Relaxed point defects in ZrNbSi (Pnma)

Each is one defect in a periodic cell, named by the atoms that it adds and removes. Nearby atoms may have rearranged, and its site needn't be the most stable one. Unless it was free, the lattice is the bulk crystal's, which may come from another functional.

One Zr vacancy (Nb16Si16Zr15), relaxed in r2SCAN:
47
Lattice="-7.0066 -7.2789 0 7.0066 0 8.4979 14.0132 14.5577 16.9957" pbc="T T T"
Nb -0.874 -0.919 3.72
Nb 0.961 0.91 4.737
Nb 0.924 -2.758 4.771
Si -1.748 -6.369 5.432
Si -1.728 -2.723 5.431
Zr 3.186 -0.927 5.683
Zr 3.186 2.747 5.683
Zr -0.327 -4.546 7.059
Zr -0.314 -0.914 7.064
Si 1.764 -2.764 7.34
Si 1.755 0.91 7.303
Nb 4.416 0.91 8.009
Nb 4.405 4.561 8.008
Nb 2.529 -4.621 9.03
Nb 2.585 -0.9 8.992
Si 5.262 -0.913 9.688
Si 5.262 2.733 9.688
Zr 7.319 4.589 9.923
Zr 3.834 -2.715 11.333
Zr 3.835 0.91 11.322
Si 8.783 2.77 11.601
Si 8.753 6.377 11.559
Nb 6.133 2.739 12.218
Nb 7.915 8.189 13.231
Nb 7.93 4.577 13.269
Si 5.305 0.91 13.906
Si 5.278 4.543 13.929
Zr 10.214 6.378 14.156
Zr 10.214 10 14.156
Zr 6.692 2.733 15.562
Zr 6.679 6.366 15.557
Si 8.793 8.189 15.744
Si 8.77 4.583 15.838
Nb 11.4 8.189 16.499
Nb 11.412 11.816 16.506
Nb 9.592 2.72 17.49
Nb 9.535 6.441 17.527
Si 12.22 6.374 18.177
Si 12.22 10.003 18.177
Zr 14.325 8.189 18.403
Zr 14.325 11.789 18.421
Zr 10.841 4.534 19.83
Zr 10.839 8.189 19.855
Si 15.759 10 20.057
Si 15.79 13.607 20.099
Nb 13.094 6.368 20.735
Nb 13.094 10.009 20.735

One Nb vacancy (Nb15Si16Zr16), relaxed in r2SCAN:
47
Lattice="-7.0066 -7.2789 0 7.0066 0 8.4979 14.0132 14.5577 16.9957" pbc="T T T"
Nb -0.831 -0.887 3.798
Nb 0.933 -2.799 4.753
Si -1.773 -6.369 5.435
Si -1.733 -2.732 5.42
Zr 3.134 -0.922 5.65
Zr 3.134 2.741 5.65
Zr -0.324 -4.557 7.093
Zr -0.306 -0.911 7.061
Si 1.771 -2.744 7.318
Si 1.767 0.91 7.357
Nb 4.428 0.91 8.018
Nb 4.429 4.54 7.997
Nb 2.598 -4.559 9.016
Nb 2.61 -0.912 9.007
Si 5.259 -0.921 9.729
Si 5.259 2.74 9.729
Zr 7.328 0.91 9.936
Zr 7.358 4.55 9.928
Zr 3.818 -2.738 11.34
Zr 3.872 0.91 11.345
Si 8.747 2.711 11.611
Si 8.766 6.395 11.555
Nb 6.175 2.706 12.296
Nb 7.939 4.618 13.251
Nb 7.918 8.189 13.256
Si 5.269 0.91 13.931
Si 5.274 4.552 13.918
Zr 10.195 6.37 14.172
Zr 10.195 10.008 14.172
Zr 6.7 2.731 15.559
Zr 6.682 6.377 15.591
Si 8.778 4.564 15.816
Si 8.775 8.189 15.822
Nb 11.445 8.189 16.493
Nb 11.436 11.837 16.495
Nb 9.616 2.732 17.505
Nb 9.605 6.379 17.514
Si 12.267 6.356 18.17
Si 12.267 10.021 18.17
Zr 14.348 8.189 18.407
Zr 14.364 11.828 18.426
Zr 10.825 4.557 19.838
Zr 10.89 8.189 19.798
Si 15.772 9.982 20.053
Si 15.754 13.667 20.109
Nb 13.105 6.379 20.737
Nb 13.105 9.999 20.737

One Si vacancy (Nb16Si15Zr16), relaxed in r2SCAN:
47
Lattice="-7.0066 -7.2789 0 7.0066 0 8.4979 14.0132 14.5577 16.9957" pbc="T T T"
Nb 0.928 -2.73 4.747
Nb 0.964 0.91 4.804
Si -1.756 -6.369 5.409
Si -1.719 -2.712 5.428
Zr 3.221 -0.959 5.636
Zr 3.221 2.778 5.636
Zr -0.336 -4.55 7.084
Zr -0.337 -0.921 7.087
Si 1.764 -2.708 7.295
Nb 4.398 0.91 7.969
Nb 4.411 4.536 7.997
Nb 2.576 -4.543 9
Nb 2.574 -0.848 8.953
Nb 2.574 2.668 8.953
Si 5.213 -0.894 9.686
Si 5.213 2.714 9.686
Zr 7.329 0.91 9.93
Zr 7.328 4.553 9.906
Zr 3.826 -2.726 11.329
Zr 3.813 0.91 11.326
Si 8.743 6.367 11.545
Si 8.748 2.72 11.57
Nb 6.114 -0.882 12.254
Nb 6.114 2.702 12.254
Nb 7.935 4.549 13.245
Nb 7.928 8.189 13.251
Si 5.288 4.532 13.926
Si 5.29 0.91 13.958
Zr 10.194 6.374 14.161
Zr 10.194 10.003 14.161
Zr 6.669 2.741 15.585
Zr 6.671 6.37 15.582
Si 8.771 4.528 15.793
Si 8.771 8.189 15.809
Nb 11.429 8.189 16.503
Nb 11.418 11.842 16.495
Nb 9.582 6.363 17.498
Si 12.229 6.358 18.183
Si 12.229 10.02 18.183
Zr 14.335 11.825 18.404
Zr 14.296 8.189 18.471
Zr 10.833 4.545 19.827
Zr 10.828 8.189 19.832
Si 15.75 10.011 20.042
Si 15.755 13.658 20.068
Nb 13.098 6.366 20.742
Nb 13.098 10.012 20.742
